Relaxed crystal structures

Y2MgPdO5 (P42/mmc), relaxed in r2SCAN:
{"group": "P4_2/mmc", "cell": {"a": 3.207, "c": 21.46}, "sites": [["Y", "4g", 0, 0, 0.1339], ["Mg", "2f", 0.5, 0.5, 0.25], ["Pd", "2b", 0.5, 0.5, 0], ["O", "2e", 0, 0, 0.25], ["O", "4h", 0.5, 0.5, 0.1579], ["O", "4i", 0, 0.5, 0.0594]]}

Y2MgPdO5 (P21/m), relaxed in r2SCAN:
{"group": "P2_1/m", "cell": {"a": 5.718, "b": 7.375, "c": 5.291, "beta": 91.53}, "sites": [["Y", "2e", 0.0931, 0.25, 0.966], ["Y", "2e", 0.568, 0.25, 0.5205], ["Mg", "2b", 0.5, 0, 0], ["Pd", "2c", 0, 0, 0.5], ["O", "2e", 0.4619, 0.25, 0.122], ["O", "4f", 0.3031, 0.0586, 0.6812], ["O", "4f", 0.8162, 0.0567, 0.8094]]}

Y2MgPdO5 (Pna21), relaxed in r2SCAN:
{"group": "Pna2_1", "cell": {"a": 10.768, "b": 3.508, "c": 12.726}, "sites": [["Y", "4a", 0.2106, 0.2204, 0], ["Y", "4a", 0.0308, 0.2174, 0.3313], ["Mg", "4a", 0.9973, 0.7575, 0.1176], ["Pd", "4a", 0.2512, 0.611, 0.2162], ["O", "4a", 0.1652, 0.6961, 0.3601], ["O", "4a", 0.3252, 0.688, 0.069], ["O", "4a", 0.0935, 0.2858, 0.1565], ["O", "4a", 0.4193, 0.7763, 0.2689], ["O", "4a", 0.4184, 0.2349, 0.4746]]}

Y2MgPdO5 (P21), relaxed in r2SCAN:
{"group": "P2_1", "cell": {"a": 3.458, "b": 12.611, "c": 11.067, "beta": 90.71}, "sites": [["Y", "2a", 0.1916, 0.0153, 0.2101], ["Y", "2a", 0.2043, 0.3274, 0.0347], ["Y", "2a", 0.2915, 0, 0.7111], ["Y", "2a", 0.2863, 0.3537, 0.5452], ["Pd", "2a", 0.6633, 0.227, 0.2691], ["Pd", "2a", 0.6698, 0.1131, 0.9813], ["Mg", "2a", 0.7718, 0.1313, 0.5045], ["Mg", "2a", 0.7829, 0.222, 0.7471], ["O", "2a", 0.4046, 0.1696, 0.1242], ["O", "2a", 0.7066, 0.3637, 0.1652], ["O", "2a", 0.6994, 0.9709, 0.0803], ["O", "2a", 0.6927, 0.0739, 0.3363], ["O", "2a", 0.6974, 0.2645, 0.917], ["O", "2a", 0.2921, 0.1778, 0.6268], ["O", "2a", 0.7905, 0.2812, 0.4402], ["O", "2a", 0.8093, 0.071, 0.8108], ["O", "2a", 0.7965, 0.369, 0.6773], ["O", "2a", 0.7825, 0.9882, 0.5791]]}

Y2MgPdO5 (P2/c), relaxed in r2SCAN:
{"group": "P2/c", "cell": {"a": 12.716, "b": 3.471, "c": 10.97, "beta": 92.41}, "sites": [["Y", "4g", 0.1683, 0.0039, 0.4141], ["Y", "4g", 0.3372, 0.421, 0.1642], ["Mg", "4g", 0.0503, 0.4962, 0.129], ["Pd", "4g", 0.4464, 0.1155, 0.8868], ["O", "2a", 0, 0, 0], ["O", "2f", 0.5, 0.5933, 0.25], ["O", "4g", 0.0969, 0.4976, 0.3065], ["O", "4g", 0.1902, 0.4855, 0.0508], ["O", "4g", 0.3032, 0.0759, 0.7926], ["O", "4g", 0.3968, 0.0907, 0.5489]]}

Y2MgPdO5 (P21), relaxed in r2SCAN:
{"group": "P2_1", "cell": {"a": 3.5, "b": 12.755, "c": 5.381, "beta": 88.91}, "sites": [["Y", "2a", 0.245, 0, 0.4191], ["Y", "2a", 0.2529, 0.331, 0.0637], ["Mg", "2a", 0.7897, 0.1174, 0.9912], ["Pd", "2a", 0.6338, 0.216, 0.502], ["O", "2a", 0.7276, 0.3603, 0.3313], ["O", "2a", 0.716, 0.0691, 0.6475], ["O", "2a", 0.315, 0.1564, 0.1859], ["O", "2a", 0.7813, 0.2688, 0.8383], ["O", "2a", 0.761, 0.9747, 0.1609]]}

Y2MgPdO5 (Pc), relaxed in r2SCAN:
{"group": "Pn", "cell": {"a": 3.459, "b": 11.067, "c": 12.607, "beta": 90.46}, "sites": [["Y", "2a", 0.1916, 0.9651, 0.0153], ["Y", "2a", 0.1966, 0.7906, 0.3276], ["Y", "2a", 0.2775, 0.4561, -0.0119], ["Y", "2a", 0.2913, 0.2895, 0.3419], ["Pd", "2a", 0.6628, 0.0198, 0.2276], ["Pd", "2a", 0.6633, 0.7318, 0.1139], ["Mg", "2a", 0.7696, 0.2543, 0.1188], ["Mg", "2a", 0.7782, 0.4969, 0.2097], ["O", "2a", 0.4011, 0.8744, 0.1721], ["O", "2a", 0.6985, 0.9205, 0.3696], ["O", "2a", 0.6993, 0.8351, 0.9765], ["O", "2a", 0.6876, 0.0838, 0.0754], ["O", "2a", 0.6977, 0.6647, 0.2667], ["O", "2a", 0.2889, 0.3754, 0.1636], ["O", "2a", 0.7984, 0.1914, 0.2686], ["O", "2a", 0.7966, 0.5624, 0.0589], ["O", "2a", 0.7967, 0.4213, 0.3524], ["O", "2a", 0.7724, 0.3239, 0.9719]]}

Y2MgPdO5 (Pca21), relaxed in r2SCAN:
{"group": "Pca2_1", "cell": {"a": 5.538, "b": 29.198, "c": 5.595}, "sites": [["Y", "4a", 0.011, 0.0373, 0], ["Y", "4a", 0.0127, 0.8338, 0.4052], ["Y", "4a", 0.014, 0.2407, 0.4059], ["Y", "4a", 0.0218, 0.6302, 0.0339], ["Mg", "4a", 0.028, 0.421, 0.0348], ["Mg", "4a", 0.2497, 0.5129, 0.2851], ["Pd", "4a", 0.0003, 0.1017, 0.4534], ["Pd", "4a", 0.0016, 0.3049, 0.9657], ["O", "4a", 0.0203, 0.4885, 0.0352], ["O", "4a", 0.1805, 0.2976, 0.6486], ["O", "4a", 0.1801, 0.0967, 0.7716], ["O", "4a", 0.1809, 0.8931, 0.6358], ["O", "4a", 0.184, 0.687, 0.7801], ["O", "4a", 0.2427, 0.1996, 0.1534], ["O", "4a", 0.2428, 0.7928, 0.155], ["O", "4a", 0.2424, 0.9969, 0.2511], ["O", "4a", 0.2476, 0.3974, 0.2867], ["O", "4a", 0.2473, 0.5853, 0.2832]]}

Y2PdO4 (Pbca), no spin, relaxed in r2SCAN:
{"group": "Pbca", "cell": {"a": 5.541, "b": 5.563, "c": 11.92}, "sites": [["Y", "8c", 0.0088, 0.0376, 0.3416], ["Pd", "4a", 0, 0, 0], ["O", "8c", 0.18, 0.6808, 0.9903], ["O", "8c", 0.2421, 0.2115, 0.744]]}
